Relaxed structures: amorphous Ti22Zr16Ta11Te51 oxide

A learned potential made each cell by melting and quenching, and DFT then relaxed it at 0 K.

A cell of the glass, with its volume free (O68Ta4Te17Ti7Zr5), relaxed in r2SCAN+rVV10:
101
Lattice="11.4656 0 0 0 11.4656 0 0 0 11.4656" pbc="T T T"
O 3.657 4.911 0.05
Zr 9.83 7.584 0.052
O 8.184 6.283 0.205
O 7.405 2.253 0.749
Ta 3.864 0.487 0.83
Te 10.446 1.141 0.789
O 0.526 2.136 1.077
O 2.759 6.807 1.123
O 5.345 3.747 1.23
O 11.403 6.815 1.167
O 1.239 9.214 1.244
O 6.854 10.119 1.509
O 5.285 6.297 1.744
O 9.13 8.522 1.759
O 4.197 10.28 1.811
O 5.372 1.027 2.115
Te 1.383 7.551 2.13
O 2.657 1.122 2.224
Ti 3.895 4.92 2.227
O 2.311 3.892 2.368
Zr 6.509 2.688 2.589
Te 6.852 6.437 2.816
O 7.386 4.671 2.947
Te 1.531 2.322 3.067
Te 5.606 10.483 3.07
O 5.169 8.544 3.391
Te 10.036 8.684 3.382
O 4.83 4.012 3.49
O 3.442 6.239 3.626
O 8.3 2.115 3.664
O 9.092 10.099 4.159
O 9.084 7.29 4.255
O 4.033 10.964 4.398
O 5.953 6.208 4.649
O 2.528 1.975 4.697
O 5.928 2.161 4.662
Ta 4.093 7.624 4.697
O 0.328 6.744 4.767
O 2.444 8.51 4.891
Zr 5.479 4.086 5.448
O 11.286 9.517 5.388
Te 7.856 1.858 5.477
Te 3.814 0.852 5.657
Te 9.782 5.93 5.71
O 5.612 8.571 5.972
O 9.752 2.303 6.133
O 7.399 3.572 6.109
Te 0.835 8.002 6.053
Te 9.734 10.537 6.217
O 3.775 3.848 6.391
O 4.082 6.719 6.437
O 8.065 6.309 6.473
O 8.026 9.774 6.536
O 2.494 11.308 6.576
Ta 6.269 6.843 6.781
O 10.416 7.397 6.773
O 5.698 11.397 7.095
O 0.274 0.89 7.308
O 5.673 5.167 7.436
O 1.773 5.622 7.426
Ti 6.382 9.702 7.376
O 10.47 4.967 7.452
Ti 3.466 5.148 7.65
Te 10.483 2.156 7.897
O 10.247 9.819 7.902
O 6.608 7.889 8.234
Ti 1.948 0.441 8.274
O 9.283 0.86 8.604
Te 3.046 8.521 8.613
O 4.514 9.619 8.552
O 3.678 0.947 8.687
Te 0.004 6.039 8.658
Ti 5.388 0.338 8.965
O 1.607 10.28 9.033
O 3.841 6.773 9.139
O 6.867 10.4 9.106
O 3.22 3.945 9.181
O 6.488 1.675 9.388
O 1.27 1.916 9.388
O 0.457 4.506 9.691
Zr 9.649 10.424 9.731
Te 7.734 5.707 9.91
O 9.936 6.261 9.862
O 7.952 3.865 10.019
Te 1.834 3.358 10.43
O 2.719 8.549 10.518
O 11.057 8.916 10.483
Ti 7.952 1.979 10.577
O 5.854 5.631 10.561
O 8.465 8.964 10.616
Te 5.016 3.7 10.823
O 9.868 2.288 10.924
O 5.252 11.262 10.926
O 8.31 0.053 10.954
Ti 1.259 9.874 10.956
O 11.142 11.322 10.994
O 5.701 8.412 11.117
Ta 6.779 9.948 11.121
Zr 4.312 6.988 11.188
O 3.744 2.193 11.299
O 2.379 11.241 11.38

A cell of the glass, with its volume free (O66Ta4Te16Ti7Zr5), relaxed in r2SCAN+rVV10:
98
Lattice="11.119 0 0 0 11.119 0 0 0 11.119" pbc="T T T"
O 6.241 2.674 0.122
O 9.109 3.16 0.137
O 11.001 10.817 0.149
O 2.924 4.087 0.359
Te 8.049 10.031 0.439
Te 3.425 0.395 0.503
Ti 3.286 7.617 0.5
O 8.559 5.467 0.74
O 6.018 4.963 0.819
Ti 4.673 3.345 0.958
O 5.071 10.979 1.337
O 2.063 6.674 1.363
Te 6.652 6.61 1.503
O 0.064 4.53 1.64
O 3.176 9.275 1.604
O 4.882 7.386 1.704
Te 9.389 4.062 1.797
O 10.234 1.823 1.866
O 3.862 2.059 1.933
Zr 1.98 4.736 2.255
O 1.567 0.759 2.437
O 4.19 4.568 2.719
O 10.413 7.405 2.816
Te 4.632 9.603 2.803
O 10.445 10.092 2.878
O 7.08 5.814 3.127
Ti 10.97 0.646 3.197
Te 1.121 7.775 3.32
O 7.845 9.949 3.603
O 1.969 3.283 3.653
O 1.576 6.021 3.844
O 3.794 10.996 3.798
Ta 2.603 1.492 3.876
Ti 9.565 8.747 3.882
O 3.456 8.377 4.104
Te 7.647 0.614 4.217
O 9.388 1.246 4.271
O 4.444 2.382 4.439
Te 4.463 4.289 4.641
O 8.213 7.629 4.636
O 0.87 1.001 4.754
O 6.296 4.157 5.009
Ti 7.415 5.815 5.038
O 5.267 6.449 4.99
O 0.202 8.271 4.979
O 8.866 4.893 5.221
O 5.711 9.04 5.525
O 9.559 9.749 5.475
Te 4.287 7.856 5.721
Te 10.521 3.687 5.861
O 7.433 0.063 6.005
O 2.89 1.261 5.966
Zr 7.729 8.959 6.149
Te 4.711 0.925 6.374
O 1.652 10.107 6.622
O 9.058 2.775 6.778
Ta 10.991 9.258 6.826
O 10.937 5.218 6.858
O 7.298 6.742 6.898
Ti 1.173 0.908 7
O 0.664 2.708 6.996
O 10.569 0.089 7.178
O 9.515 8.126 7.286
O 1.349 7.865 7.518
O 4.284 10.543 7.504
O 4.761 2.303 7.654
O 7.034 9.177 8.05
Te 8.794 1.414 8.082
O 2.838 5.364 8.347
Zr 0.879 6.063 8.309
Zr 2.45 9.629 8.532
O 1.959 0.577 8.572
Te 8.23 6.875 8.636
O 4.295 8.361 8.561
O 8.66 5.05 8.799
Te 4.685 5.896 8.773
O 6.106 0.471 9.049
O 7.472 2.671 8.951
O 0.241 9.579 8.968
Ta 5.547 9.749 9.035
O 10.196 1.926 9.196
Ti 5.638 2.166 9.364
O 5.236 4.171 9.461
O 10.791 7.018 9.63
O 6.625 6.32 9.732
Te 2.061 3.349 9.842
O 0.709 4.597 9.812
O 3.893 10.343 10.116
Zr 7.443 4.321 10.349
O 2.111 8.417 10.306
O 4.058 6.444 10.446
O 4.067 1.899 10.526
O 9.083 8.886 10.502
Te 0.021 8.614 10.621
O 8.492 0.521 10.721
O 6.486 9.37 10.709
O 1.072 2.194 10.989
Ta 10.425 1.403 11.086

A cell of the glass, with its volume free (O68Ta4Te17Ti7Zr5), relaxed in r2SCAN+rVV10:
101
Lattice="11.3037 0 0 0 11.3037 0 0 0 11.3037" pbc="T T T"
Te 2.788 4.069 0.073
Te 8.935 1.084 0.251
O 10.821 8.793 0.342
O 2.319 8.122 0.374
Te 6.519 9.559 0.721
Te 7.454 4.94 0.834
Te 5.165 2.153 0.9
O 4.58 10.314 0.853
O 9.189 5.951 1.22
Te 0.71 7.601 1.172
O 10.393 1.672 1.269
O 0.119 3.959 1.371
O 3.959 3.561 1.535
O 8.331 0.026 1.692
O 7.08 7.275 2.017
O 6.308 2.309 2.474
Te 8.927 7.548 2.476
Te 3.538 10.135 2.523
O 3.685 0.708 2.712
O 1.017 8.646 2.809
Ta 10.87 2.705 2.874
O 8.081 9.208 3.266
O 10.595 10.543 3.255
O 1.063 1.892 3.392
O 1.985 5.688 3.384
O 4.671 6.66 3.589
O 5.077 9.61 3.559
Ta 8.768 11.054 3.6
O 9.434 1.682 3.782
O 10.708 4.447 3.773
Zr 6.248 7.64 3.991
O 6.976 0.275 4.144
O 3.093 3.225 4.107
O 5.472 4.191 4.149
O 8.363 6.633 4.067
O 2.04 10.784 4.158
Ti 2.813 1.573 4.327
Te 6.276 2.527 4.399
Te 0.559 9.654 4.415
Zr 3.675 5.17 4.605
Te 0.534 5.788 4.551
O 4.848 1.36 4.992
O 2.213 8.144 5.145
Ti 5.705 10.702 5.294
O 6.584 9.024 5.546
O 8.983 10.476 5.493
O 6.589 6.311 5.699
O 11.273 0.314 5.79
O 10.938 3.04 5.91
O 1.518 4.907 5.864
O 4.096 10.192 6.07
O 2.434 1.529 6.21
O 4.165 6.508 6.238
Te 8.406 6.128 6.281
Te 9.943 1.546 6.461
O 4.175 4.112 6.463
O 8.923 7.909 6.475
Te 3.055 8.718 6.704
Ti 8.073 9.552 6.738
O 6.719 11.146 6.784
O 6.752 3.906 7.015
O 1.601 9.945 6.988
Ti 1.342 0.451 7.154
Ta 5.396 5.619 7.362
Zr 0.227 3.892 7.739
O 11.035 5.859 7.743
O 9.312 3.471 7.794
O 11.175 1.541 7.959
Te 3.825 2.951 7.954
O 7.374 6.176 7.989
O 2.159 3.689 8.359
O 6.762 9.042 8.441
O 8.881 10.264 8.401
O 7.443 1.675 8.737
Te 7.65 3.552 8.669
O 5.125 6.913 8.749
O 2.129 0.642 8.839
O 4.836 4.344 8.803
Zr 6.636 11.11 8.829
O 2.209 6.912 8.904
Ti 0.428 6.968 8.997
O 0.042 8.775 8.993
O 4.747 0.312 9.275
O 9.047 7.578 9.276
O 3.281 9.406 9.422
Ti 7.165 7.554 9.54
O 11.164 3.82 9.811
Ta 9.765 9.267 9.898
Zr 3.711 7.495 10.167
Te 3.158 11.112 10.151
O 3.653 2.648 10.464
O 7.049 5.956 10.653
O 0.156 6.295 10.711
O 9.931 11.068 10.714
O 5.637 8.338 10.819
O 6.863 11.055 10.868
O 8.072 8.772 11.018
O 3.736 5.637 11.083
O 6.337 3.268 11.284
O 8.817 3.894 11.255
Ti 10.576 4.639 11.255

A cell of the glass, with its volume free (O67Ta2Te17Ti8Zr6), relaxed in r2SCAN+rVV10:
100
Lattice="11.3304 0 0 0 11.3304 0 0 0 11.3304" pbc="T T T"
O 7.663 2.431 0.102
Ta 1.298 10.445 0.203
O 10.696 10.757 0.307
O 0.718 4.443 0.355
O 6.57 7.363 0.592
O 7.909 10.981 0.947
O 5.281 9.716 0.981
O 2.573 2.748 1.194
O 9.549 4.092 1.244
O 1.325 8.899 1.208
O 9.505 6.745 1.324
O 3.541 7.239 1.28
O 6.821 4.815 1.352
Te 2.033 4.604 1.675
Ti 9.538 11.095 1.652
O 1.96 0.064 1.847
Te 7.944 3.306 1.799
Zr 6.287 0.081 2.007
O 9.704 1.569 2.036
Te 5.004 8.125 1.999
O 0.92 6.314 2.069
O 9.34 9.201 2.38
O 5.955 2.074 2.541
Te 8.385 7.527 2.53
Ti 1.939 7.684 2.567
O 4.327 0.444 3.002
O 3.466 9.165 2.979
O 1.146 3.863 3.257
O 10.77 10.975 3.313
O 6.372 9.901 3.499
Te 2.755 10.881 3.469
O 8.06 0.471 3.646
O 8.396 5.37 3.643
Te 10.401 5.137 3.841
O 3.737 3.716 3.928
O 2.88 6.555 3.862
O 0.964 8.586 3.882
Ti 10.632 9.235 3.923
Zr 10.001 1.403 4.074
Ti 5.012 2.196 4.104
O 9.546 7.502 4.149
O 5.726 6.132 4.174
O 9.897 3.401 4.304
Ti 4.03 5.453 4.602
Ti 1.94 2.85 4.756
O 0.617 1.581 4.851
O 6.273 3.489 4.927
Ti 7.007 5.113 4.864
O 3.281 1.584 5.019
Te 7.06 10.709 5.081
O 5.903 0.89 5.232
O 10.145 9.47 5.602
O 10.652 5.665 5.67
O 5.566 9.74 6.109
O 9.449 1.193 6.154
O 1.556 3.717 6.294
O 3.948 5.336 6.356
O 7.56 5.971 6.4
Zr 9.511 7.653 6.444
O 9.041 3.791 6.968
Te 0.184 0.472 7.114
O 7.916 8.536 7.097
Te 8.044 2.218 7.162
Te 3.892 0.737 7.265
O 4.069 2.576 7.495
Zr 11.131 4.498 7.465
Te 5.884 8.434 7.487
O 2.027 0.584 7.781
O 10.848 8.393 7.814
O 3.629 8.505 7.779
Zr 3.04 4.4 7.938
O 11.319 2.275 7.955
O 9.67 6.057 8.009
Ta 7.897 5.333 8.234
O 1.303 5.455 8.17
O 6.968 3.693 8.379
O 10.733 0.04 8.783
O 8.735 1.697 8.846
O 6.064 9.694 8.887
O 6.7 6.591 8.956
O 4.52 0.455 9.054
O 3.886 5.888 9.072
Te 3.016 7.56 9.28
O 10.446 3.939 9.516
O 2.375 3.359 9.64
Te 10.469 8.744 9.606
Te 10.499 1.893 9.776
O 0.865 9.421 9.875
Te 6.243 1.903 10.164
O 10.916 7.065 10.31
O 4.454 8.269 10.29
Ti 4.814 10.148 10.347
O 8.214 5.327 10.376
O 1.136 1.143 10.677
O 5.022 3.176 10.672
O 3.069 10.436 10.738
Te 2.897 2.011 10.805
Te 6.372 5.742 10.967
Zr 10.305 5.35 11.181
O 5.584 0.501 11.329

A cell of the glass, with its volume free (O68Ta4Te17Ti7Zr5), relaxed in r2SCAN+rVV10:
101
Lattice="11.2786 0 0 0 11.2786 0 0 0 11.2786" pbc="T T T"
O 7.307 3.344 0.316
O 11.047 7.51 0.318
O 1.173 0.814 0.481
O 8.866 9.128 0.507
O 6.394 10.024 0.493
O 8.467 0.745 0.723
Te 7.024 5.871 0.893
O 8.811 6.432 0.895
O 3.612 10.31 0.945
O 3.546 1.817 1.139
Ti 5.043 8.983 1.099
O 2.955 7.081 1.416
O 6.003 7.324 1.525
Te 7.147 2.032 1.593
Te 7.948 10.29 1.648
Ta 9.839 7.799 1.869
O 3.228 4.531 2.335
O 10.286 9.815 2.342
O 10.364 4.269 2.45
Te 0.931 9.796 2.628
Te 10.69 2.452 2.706
O 5.3 3.117 2.675
O 7.195 5.173 2.67
Te 2.003 5.997 2.697
Ta 3.225 2.615 2.826
O 8.134 8.405 2.759
O 8.403 2.635 2.883
O 1.33 2.768 2.926
O 0.435 7.949 2.878
O 5.245 9.479 2.85
O 9.543 6.597 3.423
O 3.142 0.86 3.712
Te 5.325 4.597 3.902
O 2.423 9.36 4.018
Zr 8.903 4.682 4.084
O 0.55 10.975 4.142
O 2.783 6.49 4.297
O 10.349 2.771 4.536
Ti 8.294 7.776 4.512
O 3.84 3.421 4.648
Te 4.985 8.613 4.587
O 6.767 3.887 4.874
O 6.825 8.795 5.027
Te 2.504 10.974 5.045
O 9.059 0.432 5.176
O 9.753 8.666 5.241
O 7.799 6.176 5.291
O 4.429 10.303 5.346
O 10.584 5.325 5.463
Te 0.52 7.606 5.856
Ti 10.083 10.395 5.95
O 8.706 3.751 6.135
Ta 9.51 1.988 6.227
O 4.954 5.053 6.391
O 11.032 0.751 6.629
O 5.271 2.234 6.606
Ti 3.578 3.513 6.649
O 4.801 7.836 6.592
O 0.506 9.441 6.555
O 2.252 2.196 6.682
O 2.425 4.929 6.736
O 2.191 7.732 6.845
Zr 6.969 4.765 6.908
Ti 3.597 6.373 6.86
O 6.578 10.934 7.013
Ti 10.401 4.975 7.178
Te 4.946 0.598 7.427
O 10.82 3.08 7.403
O 9.097 10.186 7.43
O 11.014 6.924 7.455
O 8.373 1.525 7.664
O 8.775 5.569 7.742
Ta 0.943 1.629 7.944
Te 8.316 7.61 7.963
O 1.851 0.029 8.142
O 6.66 6.651 8.087
Zr 1.833 9.252 8.391
O 3.885 3.417 8.54
O 3.797 9.572 8.496
O 3.918 6.499 8.625
Te 7.764 11.16 8.559
O 6.554 3.977 8.731
Zr 5.2 8.192 8.673
O 7.092 9.039 8.801
O 5.87 0.862 9.095
O 11.087 5.268 9.299
O 11.072 9.217 9.281
O 10.905 0.807 9.384
O 1.388 2.882 9.407
O 9.15 7.354 9.606
O 1.686 7.472 9.628
Ti 11.04 7.366 9.822
Te 5.206 3.394 9.89
O 1.726 10.131 10.422
Te 0.354 3.969 10.546
O 4.656 5.017 10.72
Zr 3.19 6.469 10.689
O 4.578 8.017 10.667
Te 11.173 10.757 10.667
Te 2.966 0.401 11.141
O 1.76 4.97 11.19

A cell of the glass, with its volume free (O66Ta4Te16Ti7Zr5), relaxed in r2SCAN+rVV10:
98
Lattice="11.1946 0 0 0 11.1946 0 0 0 11.1946" pbc="T T T"
O 4.109 5.608 0.271
Te 10.424 1.777 0.466
O 8.142 4.576 0.471
O 6.55 9.92 0.556
Ti 4.468 10.141 0.724
O 7.843 1.781 0.831
O 8.335 7.195 0.783
O 1.013 7.341 0.767
Ti 2.04 5.623 0.861
O 0.964 2.208 0.971
Te 3.815 2.217 0.957
Ti 0.988 9.367 0.973
O 5.062 0.726 1.111
Ta 6.656 8.033 1.224
O 2.659 10.405 1.158
Zr 10.207 6.49 1.519
O 5.249 3.36 1.576
O 0.517 4.97 1.718
O 10.344 8.615 1.679
O 2.862 4.021 1.811
O 4.725 8.571 1.772
O 9.906 2.838 2.028
Te 8.111 3.618 2.022
O 6.073 6.385 2.128
O 0.372 10.662 2.185
Ta 4.66 5.14 2.251
O 3.139 6.392 2.499
Te 9.284 9.995 2.496
O 2.991 1.608 2.557
O 7.767 8.792 2.722
Zr 1.16 3.254 2.892
O 9.036 5.192 2.893
O 1.896 8.782 2.953
Zr 2.074 11.043 3.289
O 10.774 6.854 3.572
Te 3.548 8.034 3.576
O 0.516 1.402 3.822
O 3.845 10.078 3.851
O 5.079 4.757 4.019
O 11.155 4.102 4.221
O 9.769 9.988 4.266
Te 5.615 2.661 4.446
O 2.438 3.285 4.544
O 5.92 0.688 4.675
Ti 9.955 5.236 4.719
O 2.223 7.204 4.983
Te 0.42 7.797 4.996
O 1.11 10.467 5.113
O 7.261 3.071 5.217
Te 6.679 7.304 5.328
Te 11 0.567 5.394
O 3.223 0.81 5.382
Ti 4.656 10.89 5.448
O 8.082 6.012 5.604
O 10.962 6.293 5.957
O 4.949 9.02 5.976
O 4.665 2.94 6.077
O 9.481 3.985 6.094
O 7.682 8.695 6.106
Ta 2.605 2.537 6.224
O 0.885 1.715 6.52
O 5.817 6.863 6.94
Te 7.856 4.203 7.016
O 2.024 4.153 7.106
O 5.388 0.15 7.241
Te 3.01 5.774 7.346
Te 9.173 8.238 7.42
O 3.29 9.568 7.743
O 9.133 10.129 7.658
Te 5.13 8.742 7.914
O 8.542 2.559 8.026
O 1.512 6.699 8.026
Te 5.377 1.829 8.077
O 3.491 1.862 8.099
O 0.75 10.392 8.196
O 9.046 4.975 8.525
Te 10.286 3.172 8.595
O 3.88 4.851 8.748
O 7.95 7.599 8.672
O 4.142 7.328 8.753
O 10.597 1.273 9.083
O 10.376 8.497 9.118
Te 2.399 10.393 9.21
Ta 10.231 10.567 9.238
O 6.453 4.994 9.549
O 5.859 1.133 9.802
Zr 0.656 7.127 9.797
Ti 4.956 5.914 9.874
Zr 8.075 6.102 10.149
O 1.861 8.825 10.217
O 4.288 9.879 10.201
O 8.537 11.027 10.205
O 1.64 5.403 10.38
O 10.167 3.329 10.521
O 10.196 6.236 10.643
O 6.213 7.287 10.679
O 11.159 10.326 10.896
Ti 7.063 0.473 11.048
